Relaxed surfaces of YbPtCu4 (F-43m)

Miller indices refer to the conventional cell with roughly a = 7.0 Å. A slab's termination, or an adsorbate's site, needn't be the most stable one. Unless it was free, the lattice is the bulk crystal's, which may come from another functional.

A (111) slab (16 Cu, 4 Pt and 4 Yb atoms), relaxed in r2SCAN with the first 8 atoms held:
24
Lattice="4.9296 0 0 -2.4648 4.2691 0 0 0 29.8336" pbc="T T F"
Cu 2.465 1.423 12.139
Yb 0 2.846 12.651
Cu 1.225 0.707 14.164
Cu 3.705 0.707 14.164
Cu 2.465 2.855 14.164
Pt 0 2.846 15.67
Cu 0 0 16.164
Yb 2.465 1.423 16.676
Pt 2.465 1.423 7.977
Cu 0 2.846 8.067
Yb 0 0 8.403
Cu -1.225 2.139 10.141
Cu 1.225 2.139 10.141
Cu 0 4.261 10.141
Pt 0 0 11.516
Cu 0 1.432 18.193
Cu -1.225 3.553 18.193
Cu 1.225 3.553 18.193
Pt 2.465 1.423 19.633
Cu 0 2.846 20.21
Yb 0 0 20.691
Cu 2.465 0.014 22.195
Cu 1.244 2.128 22.195
Cu 3.685 2.128 22.195

A (111) slab (16 Cu, 4 Pt and 4 Yb atoms), relaxed in r2SCAN with the first 8 atoms held:
24
Lattice="4.9296 0 0 -2.4648 4.2691 0 0 0 29.8276" pbc="T T F"
Pt 0 0 13.151
Cu 2.465 1.423 13.646
Yb 0 2.846 14.158
Cu 1.225 0.707 15.67
Cu 3.705 0.707 15.67
Cu 2.465 2.855 15.67
Pt 0 2.846 17.176
Cu 0 0 17.671
Cu 0 1.407 7.693
Cu -1.246 3.566 7.693
Cu 1.246 3.566 7.693
Pt 2.465 1.423 9.007
Cu 0 2.846 9.641
Yb 0 0 10.137
Cu 2.465 0.013 11.639
Cu 1.243 2.128 11.639
Cu 3.686 2.128 11.639
Yb 2.465 1.423 18.175
Cu 0 1.422 19.707
Cu -1.233 3.558 19.707
Cu 1.233 3.558 19.707
Pt 2.465 1.423 21.112
Cu 0 2.846 21.665
Yb 0 0 22.274

A (311) slab (20 Cu, 5 Pt and 5 Yb atoms), relaxed in r2SCAN with the first 11 atoms held:
30
Lattice="4.9296 0 0 -2.4648 8.1748 0 0 0 24.9632" pbc="T T F"
Cu 1.24 2.599 10.779
Cu 3.69 2.599 10.779
Cu 0 6.684 10.767
Pt 2.465 5.202 11.037
Cu 2.465 0.752 11.824
Yb 0 4.459 12.614
Cu 2.465 2.968 12.869
Cu -1.24 7.058 12.881
Cu 1.24 7.058 12.881
Pt 0 1.486 13.139
Cu 2.465 5.211 13.926
Cu 0 0.048 7.778
Yb 2.465 3.657 8.325
Cu 0 2.176 8.728
Cu -1.229 6.376 8.688
Cu 1.229 6.376 8.688
Pt 2.465 0.729 9.044
Cu 0 4.474 9.674
Yb 2.465 8.163 10.552
Yb 2.465 0.702 14.641
Cu 1.224 3.365 14.973
Cu 3.706 3.365 14.973
Cu 2.465 7.368 15
Pt 0 5.879 15.434
Cu 0 1.472 16.049
Pt 2.465 2.178 16.981
Yb 2.465 5.17 16.969
Cu -1.183 7.856 17.018
Cu 1.183 7.856 17.018
Cu 0 3.598 17.069

A (110) slab (20 Cu, 5 Pt and 5 Yb atoms), relaxed in r2SCAN with the first 12 atoms held:
30
Lattice="4.9296 0 0 0 6.9715 0 0 0 26.3389" pbc="T T F"
Cu 0 2.619 11.325
Cu 2.465 6.105 11.31
Yb 0 0 12.55
Pt 2.465 1.743 12.55
Cu 1.225 4.352 12.55
Cu 3.705 4.352 12.55
Cu 0 2.619 13.775
Cu 2.465 6.105 13.789
Cu 1.24 0.866 15.014
Cu 3.69 0.866 15.014
Yb 2.465 3.486 15.014
Pt 0 5.229 15.014
Yb 0 0.131 7.462
Cu 1.256 4.279 7.678
Cu 3.674 4.279 7.678
Pt 2.465 1.85 7.967
Cu 2.465 6.15 8.74
Cu 0 2.617 8.847
Pt 0 5.315 9.89
Cu 1.227 0.848 10.077
Cu 3.702 0.848 10.077
Yb 2.465 3.553 10.154
Cu 0 2.646 16.246
Cu 2.465 6.074 16.235
Pt 2.465 1.762 17.41
Yb 0 6.959 17.451
Cu 1.268 4.298 17.568
Cu 3.662 4.298 17.568
Cu 0 2.521 18.61
Cu 2.465 6.272 18.6

A (100) slab (32 Cu, 8 Pt and 8 Yb atoms), relaxed in r2SCAN:
48
Lattice="6.9715 0 0 0 6.9715 0 0 0 29.183" pbc="T T F"
Pt 5.229 1.743 8.05
Cu 2.704 0.965 8.517
Cu 0.782 2.52 8.517
Cu 6.006 4.268 8.517
Cu 4.451 6.189 8.517
Yb 3.417 3.554 9.255
Yb 0.068 6.903 9.255
Cu 0.847 4.333 10.232
Cu 2.639 6.124 10.232
Cu 4.357 0.871 10.303
Cu 6.1 2.615 10.303
Pt 1.743 1.743 11.07
Pt 5.229 5.229 11.07
Cu 6.119 0.852 11.992
Cu 4.338 2.633 11.992
Cu 2.618 4.353 11.951
Cu 0.868 6.104 11.951
Yb 3.485 0 12.871
Yb 0 3.486 12.871
Cu 0.883 0.858 13.704
Cu 2.603 2.627 13.704
Cu 4.344 4.368 13.704
Cu 6.113 6.089 13.704
Pt 5.229 1.743 14.6
Pt 1.743 5.229 14.583
Cu 2.627 0.883 15.479
Cu 0.858 2.603 15.479
Cu 6.089 4.344 15.479
Cu 4.368 6.113 15.479
Yb 0 0 16.312
Yb 3.486 3.485 16.312
Cu 4.353 0.868 17.232
Cu 6.104 2.618 17.232
Cu 0.852 4.338 17.191
Cu 2.633 6.119 17.191
Pt 1.743 1.743 18.113
Pt 5.229 5.229 18.113
Cu 2.615 4.357 18.88
Cu 0.871 6.1 18.88
Cu 6.124 0.847 18.951
Cu 4.333 2.639 18.951
Yb 3.554 0.068 19.928
Yb 6.903 3.417 19.928
Cu 0.965 0.782 20.666
Cu 2.52 2.704 20.666
Cu 4.268 4.451 20.666
Cu 6.189 6.006 20.666
Pt 1.743 5.229 21.133

A (211) slab (32 Cu, 8 Pt and 8 Yb atoms), relaxed in r2SCAN with the first 18 atoms held:
48
Lattice="4.9296 0 0 0 12.075 0 0 0 25.9255" pbc="T T F"
Cu 1.225 10.563 11.19
Cu 3.705 10.563 11.19
Pt 0 1.006 11.898
Cu 2.465 2.513 11.889
Yb 0 4.025 11.898
Cu 0 8.562 11.898
Cu 1.24 6.538 12.613
Cu 3.69 6.538 12.613
Yb 2.465 0 13.321
Cu 2.465 4.537 13.321
Pt 2.465 9.056 13.321
Cu 0 10.563 13.312
Cu 1.225 2.513 14.036
Cu 3.705 2.513 14.036
Cu 0 0.512 14.744
Pt 0 5.031 14.744
Cu 2.465 6.538 14.735
Yb 0 8.05 14.744
Yb 2.465 4.065 7.522
Cu 0 2.402 7.657
Cu 2.465 8.573 7.801
Pt 2.465 1.207 7.97
Cu 1.226 6.603 8.374
Cu 3.704 6.603 8.374
Yb 0 11.903 8.838
Cu 0 4.546 8.99
Cu 2.465 10.546 9.051
Pt 0 8.962 9.172
Cu 1.22 2.531 9.789
Cu 3.71 2.531 9.789
Pt 2.465 4.985 10.402
Cu 2.465 0.498 10.479
Cu 0 6.488 10.484
Yb 2.465 8.031 10.518
Cu 1.245 10.589 15.459
Cu 3.685 10.589 15.459
Cu 0 2.466 16.146
Yb 2.465 4.05 16.133
Cu 2.465 8.528 16.226
Pt 2.465 0.896 16.315
Cu 1.199 6.604 16.94
Cu 3.73 6.604 16.94
Pt 0 9.105 17.271
Cu 0 4.527 17.522
Cu 2.465 10.453 17.572
Yb 0 11.99 17.722
Cu 1.265 2.485 18.174
Cu 3.665 2.485 18.174

A (331) slab (28 Cu, 7 Pt and 7 Yb atoms), relaxed in r2SCAN with the first 14 atoms held:
42
Lattice="4.9296 0 0 2.4648 10.7438 0 0 0 25.8441" pbc="T T F"
Pt 2.465 2.827 11.427
Cu 2.465 7.358 11.633
Yb 4.93 1.131 11.827
Cu 4.93 3.962 12.418
Cu 3.69 9.325 12.428
Cu 6.169 9.325 12.428
Pt 4.93 6.786 13.026
Cu 2.465 0.572 13.232
Yb 2.465 5.089 13.426
Cu 1.24 2.54 14.027
Cu 3.69 2.54 14.027
Cu 2.465 7.92 14.017
Pt 0 0 14.626
Cu 4.93 4.53 14.831
Cu 4.93 2.954 7.704
Cu 3.72 8.105 7.771
Cu 6.139 8.105 7.771
Yb 2.465 4.05 8.511
Pt 4.93 5.724 8.501
Cu 4.93 10.108 8.455
Cu 1.216 1.362 9.163
Cu 3.714 1.362 9.163
Cu 2.465 6.759 9.255
Pt 2.465 9.616 9.714
Cu 4.93 3.384 10.02
Yb 4.93 7.956 10.296
Cu 2.465 0.037 10.807
Cu 1.236 5.344 10.853
Cu 3.693 5.344 10.853
Yb 4.93 9.075 14.968
Cu 2.465 1.121 15.624
Cu 3.685 6.498 15.613
Cu 6.174 6.498 15.613
Pt 2.465 4.063 16.316
Cu 2.465 8.513 16.475
Yb 4.93 2.313 16.649
Cu 4.93 5.134 17.201
Cu 3.728 10.398 17.286
Cu 6.131 10.398 17.286
Pt 4.93 7.891 17.484
Cu 2.465 1.853 17.871
Yb 2.465 6.278 18.268
